Relaxed structures: I-43m Li3NbO4(110) on Pnma LaYO3(100)

2 cells of Li3NbO4(110) on 2 of LaYO3(100), with [001] along [010]; the film is strained by +1.5% and −0.7% in the plane and −0.3% along its normal. The learned potential PET-MAD placed the film on the substrate, for up to three pairs of terminations. DFT then relaxed up to 6 Å on each side of the interface, with the rest of the substrate held and the rest of the film rigid, and the same atoms of each slab alone.

The strained slab of I-43m Li3NbO4(110) alone (72 Li, 24 Nb and 96 O atoms), relaxed in r2SCAN+rVV10:
192
Lattice="0 8.4871 0 -11.7352 0 0 0 0 30.72" pbc="T T F"
O -10.243 4.033 6.641
O -7.235 4.033 6.64
O -4.375 8.276 6.641
O -1.367 8.276 6.64
Li -10.426 2.201 6.818
Li -7.051 2.201 6.818
Li -4.558 6.444 6.818
Li -1.183 6.444 6.818
Nb -8.739 4.106 7.663
Nb -2.871 8.35 7.662
O -8.738 2.095 7.883
O -2.87 6.339 7.883
O -11.684 1.942 8.132
O -5.792 1.944 8.132
Li -11.55 4.169 8.111
Li -5.927 4.167 8.11
O -11.66 6.188 8.132
O -5.816 6.185 8.132
Li -5.683 8.413 8.11
Li -0.059 8.411 8.109
O -2.87 1.885 8.155
O -8.738 6.129 8.155
Li -8.737 0.187 8.287
Li -2.87 4.431 8.287
O -4.324 4.018 9.426
O -1.416 4.017 9.426
O -10.191 8.261 9.426
O -7.284 8.261 9.426
Li -10.16 1.915 9.483
Li -7.316 1.92 9.482
Nb -4.518 2.127 9.47
Nb -1.222 2.126 9.47
O -10.093 4.233 9.475
O -7.384 4.231 9.474
Li -4.292 6.16 9.483
Li -1.449 6.164 9.482
Nb -10.385 6.371 9.47
Nb -7.09 6.37 9.47
O -4.226 8.476 9.475
O -1.516 8.475 9.474
O -2.87 1.901 10.835
O -8.738 6.144 10.835
Li -8.737 0.059 10.921
O -5.717 2 10.911
O -0.023 1.999 10.91
O -8.738 2.119 10.903
Li -2.869 4.303 10.921
O -11.585 6.244 10.911
O -5.89 6.243 10.91
O -2.871 6.363 10.903
Nb -8.739 3.996 11.116
Li -5.726 4.169 11.084
Li -0.014 4.169 11.082
Nb -2.871 8.239 11.116
Li -11.593 8.412 11.084
Li -5.882 8.412 11.082
Li -10.327 1.964 12.331
Li -7.145 1.968 12.33
O -10.153 4.149 12.342
O -7.323 4.147 12.341
Li -4.46 6.207 12.331
Li -1.278 6.211 12.33
O -4.285 8.393 12.342
O -1.456 8.39 12.341
Li -4.462 1.964 12.497
Li -1.275 1.969 12.496
O -4.287 4.15 12.487
O -1.454 4.146 12.485
Li -10.329 6.208 12.497
Li -7.143 6.212 12.496
O -10.154 8.393 12.487
O -7.322 8.39 12.485
Nb -2.87 3.987 13.704
Nb -8.738 8.231 13.704
Li -11.591 4.173 13.756
Li -5.881 4.166 13.758
Li -5.723 8.417 13.756
Li -0.014 8.41 13.758
Li -2.865 0.058 13.927
O -11.604 1.989 13.943
O -5.873 1.988 13.943
O -2.871 2.117 13.905
Li -8.732 4.301 13.927
O -5.737 6.233 13.943
O -0.005 6.231 13.943
O -8.739 6.361 13.905
O -8.737 1.902 14.007
O -2.869 6.145 14.007
O -7.407 -0.001 15.359
Li -4.292 1.827 15.36
Li -1.454 1.83 15.36
Nb -10.389 2.149 15.359
Nb -7.09 2.152 15.36
O -10.182 4.017 15.361
O -7.293 4.021 15.36
O -4.211 4.235 15.36
O -1.54 4.243 15.359
Li -10.16 6.071 15.36
Li -7.322 6.074 15.36
Nb -4.521 6.392 15.359
Nb -1.222 6.396 15.36
O -4.314 8.261 15.361
O -1.426 8.265 15.36
O -10.079 8.479 15.36
O -8.736 1.901 16.711
O -2.868 6.145 16.711
Li -2.866 0.059 16.792
O -11.6 1.988 16.78
O -5.874 1.989 16.777
O -2.871 2.119 16.814
Li -8.733 4.302 16.792
O -5.733 6.231 16.78
O -0.006 6.232 16.777
O -8.739 6.362 16.814
Nb -2.871 3.988 17.016
Li -11.59 4.171 16.966
Li -5.88 4.166 16.963
Nb -8.739 8.232 17.016
Li -5.723 8.415 16.966
Li -0.013 8.41 16.963
Li -4.46 1.964 18.224
Li -1.278 1.968 18.224
O -4.285 4.149 18.235
O -1.456 4.147 18.234
Li -10.327 6.207 18.224
Li -7.145 6.211 18.224
O -10.153 8.393 18.235
O -7.323 8.39 18.234
Li -10.329 1.964 18.39
Li -7.143 1.969 18.389
O -10.154 4.15 18.38
O -7.322 4.146 18.379
Li -4.462 6.208 18.39
Li -1.275 6.212 18.389
O -4.287 8.393 18.38
O -1.454 8.39 18.379
Nb -8.738 3.992 19.604
Li -5.73 4.173 19.625
Li -0.01 4.174 19.626
Nb -2.87 8.236 19.604
Li -11.597 8.417 19.625
Li -5.878 8.418 19.626
Li -8.735 0.056 19.791
O -5.721 2.001 19.804
O -0.018 1.996 19.804
O -8.739 2.115 19.811
Li -2.867 4.3 19.791
O -11.589 6.244 19.804
O -5.885 6.24 19.804
O -2.871 6.359 19.811
O -2.869 1.902 19.881
O -8.736 6.145 19.881
Li -10.151 1.908 21.231
Li -7.325 1.915 21.231
Nb -4.52 2.133 21.24
Nb -1.218 2.131 21.24
O -10.089 4.239 21.243
O -7.388 4.236 21.243
Li -4.284 6.152 21.231
Li -1.457 6.159 21.231
Nb -10.388 6.377 21.24
Nb -7.085 6.375 21.24
O -4.222 8.483 21.243
O -1.521 8.479 21.243
O -4.326 4.023 21.29
O -1.409 4.022 21.29
O -10.194 8.266 21.29
O -7.277 8.265 21.29
Li -8.734 0.197 22.412
Li -2.867 4.44 22.412
O -11.683 1.94 22.581
O -5.792 1.947 22.581
O -2.87 1.889 22.563
Li -11.534 4.174 22.6
Li -5.942 4.168 22.604
O -8.738 6.132 22.563
O -11.66 6.19 22.581
O -5.815 6.183 22.581
Li -5.667 8.417 22.6
Li -0.074 8.412 22.604
O -8.737 2.092 22.836
O -2.87 6.335 22.836
Nb -8.739 4.115 23.061
Nb -2.871 8.358 23.061
Li -10.42 2.202 23.872
Li -7.056 2.204 23.874
Li -4.552 6.446 23.872
Li -1.189 6.448 23.874
O -10.247 4.028 24.078
O -7.233 4.029 24.081
O -4.38 8.272 24.078
O -1.365 8.273 24.081

The interface (24 La, 72 Li, 24 Nb, 168 O and 24 Y atoms), relaxed in r2SCAN+rVV10:
312
Lattice="0 8.4871 0 -11.7352 0 0 0 0 50.4" pbc="T T F"
O -6.617 0.135 7.294
O -0.75 0.135 7.294
O -6.617 4.106 7.296
O -0.749 4.106 7.296
O -9.453 2.12 7.761
O -3.586 2.12 7.761
La -5.918 6.365 7.944
La -0.051 6.365 7.944
Y -8.633 0.098 8.154
Y -2.766 0.098 8.154
La -11.673 2.122 8.248
La -5.805 2.122 8.248
Y -8.634 4.144 8.156
Y -2.766 4.144 8.156
O -8.161 6.364 8.365
O -2.293 6.364 8.365
O -10.469 4.877 9.318
O -4.601 4.877 9.318
O -10.47 7.856 9.315
O -4.602 7.856 9.315
O -7.727 0.545 10.027
O -1.86 0.545 10.027
O -7.726 3.692 10.026
O -1.858 3.692 10.026
O -10.963 2.121 10.705
O -5.096 2.121 10.705
La -8.936 6.365 10.79
La -3.069 6.365 10.79
Y -11.706 0.01 11.109
Y -5.838 0.01 11.109
Y -11.704 4.232 11.11
Y -5.836 4.232 11.11
O -6.588 6.366 11.41
O -0.72 6.366 11.41
La -8.714 2.121 11.47
La -2.847 2.121 11.47
O -9.928 4.83 12.313
O -4.06 4.83 12.313
O -9.928 7.901 12.313
O -4.06 7.901 12.313
O -6.994 0.587 12.994
O -1.126 0.587 12.994
O -6.994 3.657 12.994
O -1.126 3.657 12.994
O -9.565 2.122 13.808
O -3.697 2.122 13.808
La -11.642 6.365 13.87
La -5.774 6.365 13.87
Y -8.801 0 14.172
Y -2.934 0 14.172
Y -8.801 4.244 14.172
Y -2.934 4.244 14.172
La -5.961 2.122 14.474
La -0.093 2.122 14.474
O -8.038 6.365 14.536
O -2.17 6.365 14.536
O -10.609 4.83 15.35
O -4.741 4.83 15.35
O -10.609 7.901 15.35
O -4.741 7.901 15.35
O -7.675 0.587 16.031
O -1.808 0.587 16.031
O -7.675 3.657 16.031
O -1.808 3.657 16.031
O -10.971 2.122 16.846
O -5.104 2.122 16.846
La -8.895 6.365 16.907
La -3.027 6.365 16.907
Y -5.868 0 17.209
Y 0 0 17.209
Y -5.868 4.244 17.209
Y 0 4.244 17.209
La -8.708 2.122 17.512
La -2.841 2.122 17.512
O -6.631 6.365 17.573
O -0.764 6.365 17.573
O -9.928 4.83 18.388
O -4.06 4.83 18.388
O -9.928 7.901 18.388
O -4.06 7.901 18.388
O -6.994 0.587 19.069
O -1.126 0.587 19.069
O -6.994 3.657 19.069
O -1.126 3.657 19.069
O -9.528 2.12 20.018
La -11.592 6.348 19.966
O -3.599 2.115 20.086
La -5.869 6.364 20.065
Y -8.794 4.252 20.222
Y -2.908 4.275 20.238
Y -8.783 8.481 20.228
Y -2.908 8.454 20.228
O -8.166 6.365 20.521
La -5.979 2.128 20.598
La -0.141 2.131 20.564
O -2.121 6.363 20.619
O -4.777 4.697 21.35
O -10.595 4.822 21.509
O -10.607 7.893 21.469
O -4.689 7.923 21.463
O -7.486 3.663 21.943
O -7.451 0.578 21.953
O -1.686 0.535 22.112
O -1.672 3.692 22.103
O -11.052 2.122 22.782
O -6.681 6.35 23.005
La -8.947 6.355 22.99
La -2.767 6.438 22.996
La -8.807 2.141 23.145
O -5.368 2.12 23.158
Y -5.763 4.405 23.232
Y -11.598 0.016 23.324
La -3.053 2.137 23.298
Y -5.764 8.304 23.318
Y -11.635 4.196 23.42
O -0.535 6.375 23.75
O -9.514 0.054 24.024
O -3.738 4.627 24.047
O -9.523 4.231 24.111
O -3.699 8.245 24.149
O -0.552 2.432 25.362
Li -3.458 4.231 25.75
O -6.131 6.664 25.674
Li -3.521 0.323 25.842
O -3.324 2.293 25.79
Li -9.313 4.634 25.835
O -9.043 6.508 25.766
Li -9.225 8.358 25.753
Nb -1.715 2.172 26.757
Nb -7.502 6.38 26.803
O -1.827 0.307 27.016
O -10.493 0.217 27.135
Li -10.654 2.337 27.087
O -10.619 4.361 27.14
O -7.664 4.501 27.057
Li -10.464 6.628 27.111
Li -4.771 6.618 27.058
O -7.678 0.13 27.179
O -4.741 0.179 27.211
Li -4.625 2.386 27.209
O -4.652 4.433 27.195
O -1.836 4.355 27.159
Li -1.749 6.855 27.201
Li -7.63 2.616 27.34
Li -0.352 0.099 28.437
O -0.45 2.417 28.421
O -0.314 6.479 28.418
Li -3.229 0.072 28.547
Nb -6.026 0.35 28.511
O -9.103 2.242 28.512
O -6.191 2.243 28.503
Li -9.099 4.315 28.544
Li -6.206 4.312 28.493
Nb -0.157 4.593 28.456
O -3.207 6.499 28.48
O -6.296 6.679 28.521
Nb -9.292 0.349 28.561
O -3.142 2.464 28.559
Nb -3.423 4.615 28.57
O -9.007 6.704 28.555
O -7.658 0.112 29.894
O -1.761 4.343 29.867
O -10.704 4.445 29.914
Li -1.775 6.792 29.948
O -10.536 0.209 29.956
O -4.83 0.204 29.962
O -1.791 0.332 29.955
Li -7.655 2.531 29.976
O -4.648 4.47 29.982
O -7.667 4.566 29.974
Li -10.518 2.394 30.14
Li -4.817 2.375 30.124
Li -10.676 6.614 30.108
Li -4.675 6.643 30.146
Nb -1.823 2.199 30.164
Nb -7.686 6.435 30.171
Li -3.398 0.175 31.379
Li -0.217 0.179 31.379
O -3.224 2.361 31.39
O -0.394 2.358 31.389
Li -9.266 4.419 31.379
Li -6.084 4.423 31.379
O -9.092 6.604 31.39
O -6.262 6.601 31.389
Li -9.268 0.175 31.545
Li -6.082 0.18 31.544
O -9.093 2.361 31.535
O -6.26 2.358 31.534
Li -3.4 4.419 31.545
Li -0.214 4.424 31.544
O -3.225 6.605 31.535
O -0.393 6.601 31.534
Nb -7.676 2.198 32.753
Li -10.688 2.378 32.806
Li -4.662 2.385 32.804
Nb -1.809 6.442 32.753
Li -10.53 6.628 32.804
Li -4.82 6.621 32.806
O -10.679 0.199 32.992
O -4.675 0.2 32.992
O -7.677 0.329 32.953
Li -1.804 2.513 32.975
O -10.543 4.444 32.992
O -4.811 4.443 32.992
O -1.81 4.572 32.953
Li -7.671 6.756 32.975
O -1.808 0.113 33.056
O -7.675 4.356 33.056
Li -9.099 0.039 34.408
Li -6.261 0.042 34.409
Nb -3.46 0.36 34.408
Nb -0.161 0.363 34.409
O -3.253 2.229 34.41
O -0.364 2.233 34.409
O -9.017 2.447 34.409
O -6.346 2.454 34.408
Li -3.231 4.282 34.408
Li -0.393 4.285 34.409
Nb -9.327 4.604 34.408
Nb -6.029 4.607 34.409
O -9.121 6.472 34.41
O -6.232 6.476 34.409
O -3.15 6.69 34.409
O -0.478 6.698 34.408
O -1.807 0.113 35.76
O -10.68 0.2 35.826
O -4.671 0.199 35.828
Li -1.804 2.513 35.84
O -10.539 4.442 35.828
O -7.675 4.356 35.76
O -4.813 4.444 35.826
Li -7.672 6.757 35.84
O -7.677 0.33 35.862
O -1.81 4.573 35.862
Li -10.687 2.378 36.011
Li -4.661 2.382 36.014
Li -10.529 6.626 36.014
Li -4.819 6.621 36.011
Nb -7.677 2.2 36.064
Nb -1.81 6.443 36.064
Li -9.266 0.175 37.273
Li -6.084 0.179 37.272
O -9.092 2.361 37.284
O -6.262 2.358 37.283
Li -3.398 4.419 37.273
Li -0.217 4.423 37.272
O -3.224 6.604 37.284
O -0.394 6.601 37.283
Li -3.4 0.175 37.439
Li -0.214 0.18 37.438
O -3.225 2.361 37.429
O -0.393 2.358 37.427
Li -9.268 4.419 37.439
Li -6.082 4.424 37.438
O -9.093 6.605 37.429
O -6.26 6.601 37.427
Nb -1.807 2.194 38.651
Li -10.522 2.345 38.672
Li -4.804 2.43 38.699
Nb -7.675 6.438 38.651
Li -4.654 6.589 38.672
Li -10.671 6.674 38.699
O -10.52 0.222 38.839
O -1.819 0.322 38.84
Li -7.677 2.515 38.829
O -4.653 4.466 38.839
O -7.686 4.565 38.84
Li -1.809 6.759 38.829
O -7.641 0.116 38.933
O -4.801 0.189 38.89
O -10.668 4.432 38.89
O -1.774 4.359 38.933
Li -3.269 0.021 40.228
Li -9.137 4.264 40.228
Li -0.43 0.126 40.328
Nb -6.064 0.335 40.258
Nb -9.356 0.365 40.316
O -6.221 2.228 40.334
O -9.151 2.252 40.304
O -0.516 2.422 40.303
O -3.196 2.486 40.286
Li -6.298 4.369 40.328
Nb -3.488 4.609 40.316
Nb -0.197 4.579 40.258
O -3.284 6.495 40.304
O -0.353 6.471 40.334
O -9.064 6.729 40.286
O -6.383 6.665 40.303
Li -7.697 2.627 41.438
Li -1.829 6.87 41.438
O -10.637 0.228 41.605
O -4.77 4.471 41.605
O -7.697 0.147 41.659
Li -4.718 2.53 41.715
O -1.83 4.391 41.659
Li -10.586 6.774 41.715
O -4.932 0.111 41.755
O -1.971 0.252 41.755
Li -10.905 2.189 41.763
O -10.8 4.354 41.755
O -7.839 4.495 41.755
Li -5.038 6.433 41.763
Nb -1.931 2.145 42.053
Nb -7.799 6.389 42.053
Li -3.519 0.304 42.886
Li -9.387 4.548 42.886
Li -6.361 0 43.012
Li -0.493 4.243 43.012
O -3.431 2.142 43.091
O -9.299 6.385 43.091
O -0.508 2.441 43.158
O -6.376 6.684 43.158

The strained slab of I-43m Li3NbO4(110) alone (72 Li, 24 Nb and 96 O atoms), relaxed in r2SCAN+rVV10:
192
Lattice="0 8.4871 0 -11.7352 0 0 0 0 30.72" pbc="T T F"
O -3.206 2.327 6.641
O -0.214 2.295 6.626
O -6.081 6.538 6.626
O -9.073 6.571 6.641
Li -3.376 4.15 6.698
Li -9.242 8.394 6.699
Li -3.495 0.485 6.779
Li -9.363 4.729 6.779
Nb -1.633 2.16 7.679
Nb -7.501 6.403 7.679
O -1.874 0.283 7.958
O -7.741 4.526 7.958
O -7.685 0.113 8.084
O -10.47 0.183 8.089
O -4.742 0.18 8.089
Li -10.668 2.33 8.079
Li -4.574 2.399 8.113
O -10.609 4.423 8.089
O -4.602 4.427 8.089
O -1.817 4.356 8.084
Li -10.442 6.643 8.113
Li -4.8 6.574 8.079
Li -7.64 2.643 8.253
Li -1.772 6.887 8.253
Li -0.343 0.086 9.396
Nb -6.022 0.353 9.409
O -9.094 2.243 9.443
O -6.189 2.243 9.398
O -0.437 2.433 9.428
Li -6.211 4.33 9.397
Nb -0.154 4.596 9.409
O -3.226 6.486 9.443
O -0.322 6.486 9.398
O -6.305 6.677 9.428
Li -3.23 0.096 9.475
Nb -9.281 0.347 9.519
O -3.148 2.463 9.512
Li -9.097 4.339 9.474
Nb -3.413 4.591 9.519
O -9.015 6.707 9.512
O -7.64 0.119 10.814
O -1.772 4.363 10.814
O -10.532 0.219 10.904
O -4.831 0.207 10.863
O -1.792 0.324 10.901
Li -7.651 2.537 10.906
O -10.699 4.451 10.863
O -4.665 4.462 10.904
O -7.66 4.568 10.901
Li -1.784 6.78 10.906
Nb -1.817 2.191 11.101
Li -10.532 2.401 11.077
Li -4.809 2.368 11.055
Nb -7.685 6.435 11.101
Li -10.676 6.612 11.055
Li -4.664 6.644 11.077
Li -3.396 0.176 12.317
Li -0.214 0.18 12.316
O -3.222 2.362 12.328
O -0.392 2.359 12.327
Li -9.264 4.42 12.317
Li -6.082 4.424 12.316
O -9.089 6.606 12.328
O -6.26 6.603 12.327
Li -9.266 0.177 12.483
Li -6.079 0.181 12.482
O -9.091 2.362 12.473
O -6.258 2.359 12.471
Li -3.398 4.42 12.483
Li -0.212 4.425 12.482
O -3.223 6.606 12.473
O -0.391 6.602 12.471
Nb -7.674 2.2 13.691
Li -10.685 2.379 13.744
Li -4.66 2.386 13.742
Nb -1.806 6.443 13.691
Li -10.527 6.63 13.742
Li -4.818 6.622 13.744
O -10.677 0.2 13.93
O -4.673 0.202 13.93
O -7.675 0.33 13.891
Li -1.801 2.514 13.913
O -10.541 4.445 13.93
O -4.809 4.444 13.93
O -1.808 4.574 13.891
Li -7.669 6.758 13.913
O -1.806 0.114 13.993
O -7.673 4.358 13.993
Li -9.096 0.04 15.346
Li -6.258 0.043 15.347
Nb -3.458 0.361 15.345
Nb -0.159 0.365 15.346
O -3.251 2.23 15.347
O -0.362 2.234 15.347
O -9.015 2.448 15.347
O -6.344 2.455 15.346
Li -3.229 4.284 15.346
Li -0.391 4.286 15.347
Nb -9.325 4.605 15.345
Nb -6.026 4.608 15.346
O -9.118 6.474 15.347
O -6.23 6.478 15.347
O -3.148 6.692 15.347
O -0.476 6.699 15.346
O -1.805 0.114 16.697
O -7.672 4.357 16.697
O -10.678 0.201 16.764
O -4.669 0.2 16.766
O -7.675 0.331 16.8
Li -1.802 2.515 16.778
O -10.537 4.444 16.766
O -4.81 4.445 16.764
O -1.807 4.575 16.8
Li -7.67 6.758 16.778
Li -10.684 2.379 16.949
Li -4.817 6.622 16.949
Nb -7.675 2.201 17.002
Li -4.659 2.384 16.952
Nb -1.808 6.444 17.002
Li -10.527 6.627 16.952
Li -9.264 0.176 18.211
Li -6.082 0.18 18.21
O -9.089 2.362 18.222
O -6.26 2.359 18.221
Li -3.396 4.42 18.211
Li -0.214 4.424 18.21
O -3.222 6.606 18.222
O -0.392 6.603 18.221
Li -3.398 0.177 18.376
Li -0.212 0.181 18.375
O -3.223 2.362 18.366
O -0.391 2.359 18.365
Li -9.266 4.42 18.376
Li -6.079 4.425 18.375
O -9.091 6.606 18.366
O -6.258 6.602 18.365
Nb -1.805 2.195 19.589
Li -10.52 2.346 19.609
Li -4.802 2.431 19.637
Nb -7.673 6.439 19.589
Li -4.652 6.59 19.609
Li -10.669 6.675 19.637
O -10.518 0.223 19.776
O -4.798 0.19 19.828
O -1.817 0.323 19.777
Li -7.675 2.516 19.767
O -10.666 4.433 19.828
O -4.651 4.467 19.776
O -7.684 4.566 19.777
Li -1.807 6.76 19.767
O -7.639 0.117 19.871
O -1.772 4.361 19.871
Li -3.267 0.022 21.165
Nb -6.062 0.337 21.196
O -9.149 2.253 21.241
O -0.514 2.423 21.24
O -3.194 2.487 21.224
Li -9.135 4.265 21.165
Nb -0.195 4.58 21.196
O -3.282 6.496 21.241
O -9.062 6.73 21.224
O -6.381 6.666 21.24
Li -0.428 0.127 21.266
Nb -9.354 0.366 21.253
O -6.219 2.229 21.272
Li -6.296 4.37 21.266
Nb -3.486 4.61 21.253
O -0.351 6.472 21.272
Li -7.695 2.628 22.375
Li -1.827 6.872 22.375
O -10.635 0.229 22.543
O -4.768 4.473 22.543
O -7.695 0.148 22.596
O -1.827 4.392 22.596
O -4.93 0.112 22.693
O -1.969 0.253 22.692
Li -10.903 2.191 22.7
Li -4.716 2.532 22.653
O -10.798 4.356 22.693
O -7.837 4.497 22.692
Li -5.036 6.434 22.7
Li -10.584 6.775 22.653
Nb -1.929 2.146 22.991
Nb -7.797 6.39 22.991
Li -3.517 0.305 23.823
Li -9.384 4.549 23.823
Li -6.359 0.001 23.949
Li -0.491 4.245 23.949
O -3.429 2.143 24.029
O -9.297 6.386 24.029
O -0.506 2.442 24.096
O -6.374 6.685 24.096
